Relaxed structures from a DFT study of the etch step (*Si)SiF3 + HF(g) + HF(g) → *SiH + HF(g) + SiF4(g) (HF breaking the last Si-Si back bond, with a second HF as the proton's relay; once the site has reacted with 2 HF) on Si(100)-(2×1), with one H on each dimer atom

They can include metastable forms and reference structures, such as a clean host or a free molecule. Learned potentials proposed many of the starting structures, and made any amorphous part.

A slab (F5H27Si56), relaxed in r2SCAN+rVV10 with the first 32 atoms held:
88
Lattice="10.8715 0 0 0 10.8715 0 0 0 25" pbc="T T F"
H 0.806 0.806 6.005
H 6.239 0.804 6
H 1.912 1.912 6.005
H 7.35 1.914 6
H 3.524 3.524 6.005
H 8.957 3.522 6
H 4.63 4.63 6.005
H 10.068 4.632 6
H 0.804 6.239 6
H 6.242 6.242 6.005
H 7.348 7.348 6.005
H 1.914 7.35 6
H 3.522 8.957 6
H 8.959 8.959 6.005
H 4.632 10.068 6
H 10.066 10.066 6.005
Si 0 0 6.928
Si 5.436 0 6.928
Si 2.718 2.718 6.928
Si 8.154 2.718 6.928
Si 0 5.436 6.928
Si 5.436 5.436 6.928
Si 2.718 8.154 6.928
Si 8.154 8.154 6.928
Si 4.077 1.359 8.287
Si 9.513 1.359 8.287
Si 1.359 4.077 8.287
Si 6.795 4.077 8.287
Si 4.077 6.795 8.287
Si 9.513 6.795 8.287
Si 1.359 9.513 8.287
Si 6.795 9.513 8.287
Si 8.13 0.025 9.64
Si 5.456 2.69 9.645
Si 10.867 2.735 9.647
Si 8.174 5.414 9.625
Si 2.693 5.458 9.644
Si 0.023 8.125 9.642
Si 5.415 8.163 9.641
Si 2.728 0.005 9.662
Si 4.089 4.092 10.92
Si 6.812 6.785 10.917
Si 9.523 9.521 10.907
Si 1.387 1.418 10.993
Si 9.497 4.064 11.04
Si 6.79 1.353 11.083
Si 1.348 6.778 11.086
Si 4.061 9.497 11.056
Si 0.009 0 12.235
Si 5.488 5.391 12.236
Si 8.15 8.17 12.221
Si 2.773 2.81 12.344
Si 5.408 10.848 12.449
Si 8.173 2.716 12.462
Si 10.798 5.435 12.453
Si 2.707 8.145 12.47
Si 4.232 6.753 13.639
Si 9.548 1.24 13.711
Si 4.021 1.404 13.735
Si 6.767 4.114 13.75
Si 9.407 6.885 13.721
Si 6.845 9.433 13.706
Si 1.269 9.566 13.725
Si 1.276 3.989 13.764
H 3.561 5.681 14.44
Si 2.215 0.472 14.931
Si 0.457 2.109 14.939
Si 5.953 7.648 14.943
Si 10.329 8.674 14.943
Si 8.615 10.352 14.935
Si 7.647 5.942 14.96
Si 5.463 2.668 15.073
F 1.871 6.857 15.61
H 6.352 1.677 15.731
Si 1.674 5.28 15.662
H 4.723 3.421 16.117
H 2.577 0.111 16.333
H 5.529 8.033 16.32
H 8.245 10.731 16.327
H 0.154 2.468 16.351
F 8.368 2.894 16.446
F 0.249 5.231 16.444
H 8.037 5.631 16.362
H 10.66 8.323 16.352
F 2.688 4.726 16.739
H 8.798 3.309 17.175
H 10.279 4.598 17.691
F 9.682 4.138 18.255

A slab (F5H27Si56), relaxed in r2SCAN+rVV10 with the first 32 atoms held:
88
Lattice="10.8715 0 0 0 10.8715 0 0 0 25" pbc="T T F"
H 0.806 0.806 6.005
H 6.239 0.804 6
H 1.912 1.912 6.005
H 7.35 1.914 6
H 3.524 3.524 6.005
H 8.957 3.522 6
H 4.63 4.63 6.005
H 10.068 4.632 6
H 0.804 6.239 6
H 6.242 6.242 6.005
H 7.348 7.348 6.005
H 1.914 7.35 6
H 3.522 8.957 6
H 8.959 8.959 6.005
H 4.632 10.068 6
H 10.066 10.066 6.005
Si 0 0 6.928
Si 5.436 0 6.928
Si 2.718 2.718 6.928
Si 8.154 2.718 6.928
Si 0 5.436 6.928
Si 5.436 5.436 6.928
Si 2.718 8.154 6.928
Si 8.154 8.154 6.928
Si 4.077 1.359 8.287
Si 9.513 1.359 8.287
Si 1.359 4.077 8.287
Si 6.795 4.077 8.287
Si 4.077 6.795 8.287
Si 9.513 6.795 8.287
Si 1.359 9.513 8.287
Si 6.795 9.513 8.287
Si 8.131 0.022 9.64
Si 5.453 2.69 9.644
Si 8.174 5.414 9.624
Si 2.691 5.459 9.644
Si 0.025 8.123 9.639
Si 5.413 8.168 9.642
Si 2.729 0.007 9.665
Si 10.87 2.733 9.65
Si 4.086 4.092 10.918
Si 6.814 6.792 10.912
Si 9.524 9.514 10.903
Si 1.393 1.419 11.003
Si 9.499 4.065 11.039
Si 6.784 1.348 11.078
Si 1.348 6.782 11.087
Si 4.06 9.502 11.062
Si 5.475 5.41 12.222
Si 8.156 8.165 12.224
Si 0.015 10.855 12.23
Si 8.167 2.708 12.448
Si 2.787 2.809 12.358
Si 10.801 5.437 12.452
Si 2.707 8.15 12.474
Si 5.417 10.844 12.461
Si 4.213 6.746 13.646
Si 9.528 1.209 13.686
Si 6.765 4.131 13.714
Si 9.417 6.885 13.726
Si 6.849 9.418 13.714
Si 1.272 9.566 13.741
Si 4.032 1.399 13.757
Si 1.27 3.986 13.76
H 3.508 5.693 14.425
Si 2.209 0.481 14.948
Si 0.421 2.101 14.903
Si 5.946 7.632 14.944
Si 8.619 10.333 14.95
Si 7.651 5.935 14.951
Si 10.344 8.66 14.969
Si 5.405 2.776 15.067
Si 1.455 5.121 15.786
H 6.282 1.942 15.938
H 4.567 3.631 15.953
F 1.987 6.602 15.967
H 2.598 0.125 16.34
H 0.033 2.526 16.276
F 10.833 5.208 16.319
H 8.023 5.564 16.345
H 5.536 8.019 16.324
H 8.233 10.743 16.328
H 10.691 8.279 16.363
F 2.226 4.276 16.921
F 0.099 0.147 17.518
H 0.662 0.82 17.845
H 1.88 2.847 17.861
F 1.746 2.067 18.362

A slab (F5H27Si56), relaxed in r2SCAN+rVV10 with the first 32 atoms held:
88
Lattice="10.8715 0 0 0 10.8715 0 0 0 25" pbc="T T F"
H 0.806 0.806 6.005
H 6.239 0.804 6
H 1.912 1.912 6.005
H 7.35 1.914 6
H 3.524 3.524 6.005
H 8.957 3.522 6
H 4.63 4.63 6.005
H 10.068 4.632 6
H 0.804 6.239 6
H 6.242 6.242 6.005
H 7.348 7.348 6.005
H 1.914 7.35 6
H 3.522 8.957 6
H 8.959 8.959 6.005
H 4.632 10.068 6
H 10.066 10.066 6.005
Si 0 0 6.928
Si 5.436 0 6.928
Si 2.718 2.718 6.928
Si 8.154 2.718 6.928
Si 0 5.436 6.928
Si 5.436 5.436 6.928
Si 2.718 8.154 6.928
Si 8.154 8.154 6.928
Si 4.077 1.359 8.287
Si 9.513 1.359 8.287
Si 1.359 4.077 8.287
Si 6.795 4.077 8.287
Si 4.077 6.795 8.287
Si 9.513 6.795 8.287
Si 1.359 9.513 8.287
Si 6.795 9.513 8.287
Si 8.127 0.022 9.64
Si 0.002 2.733 9.649
Si 5.452 2.687 9.645
Si 8.174 5.415 9.622
Si 2.693 5.458 9.643
Si 0.025 8.125 9.64
Si 5.413 8.169 9.643
Si 2.73 0.007 9.667
Si 4.083 4.087 10.92
Si 6.816 6.795 10.911
Si 9.521 9.516 10.904
Si 1.399 1.424 11.005
Si 9.5 4.065 11.031
Si 6.772 1.336 11.08
Si 1.356 6.787 11.084
Si 4.062 9.503 11.068
Si 5.481 5.401 12.213
Si 8.15 8.173 12.229
Si 0.012 10.864 12.224
Si 8.162 2.704 12.426
Si 2.79 2.808 12.374
Si 10.806 5.442 12.437
Si 2.713 8.151 12.483
Si 5.403 10.841 12.485
Si 4.234 6.739 13.645
Si 9.523 1.225 13.673
Si 6.766 4.112 13.698
Si 9.424 6.883 13.711
Si 6.838 9.411 13.735
Si 1.273 9.583 13.735
Si 4.028 1.403 13.795
Si 1.27 4.007 13.758
H 3.54 5.676 14.43
Si 0.397 2.137 14.904
Si 7.682 5.896 14.928
Si 5.987 7.587 14.948
Si 10.334 8.674 14.943
Si 8.613 10.347 14.936
Si 2.165 0.519 14.951
Si 5.464 2.736 15.085
Si 1.555 5.2 15.74
H 6.407 1.868 15.843
F 1.931 6.775 15.783
H 4.698 3.563 16.053
H 0.028 2.503 16.302
H 8.064 5.523 16.319
H 10.675 8.319 16.349
F 4.947 10.377 16.316
H 8.264 10.754 16.326
H 2.421 0.199 16.379
F 0.11 5.237 16.396
H 5.608 7.878 16.355
H 2.736 7.965 16.703
H 4.33 9.754 16.65
F 2.521 4.556 16.811
F 3.15 8.634 17.214
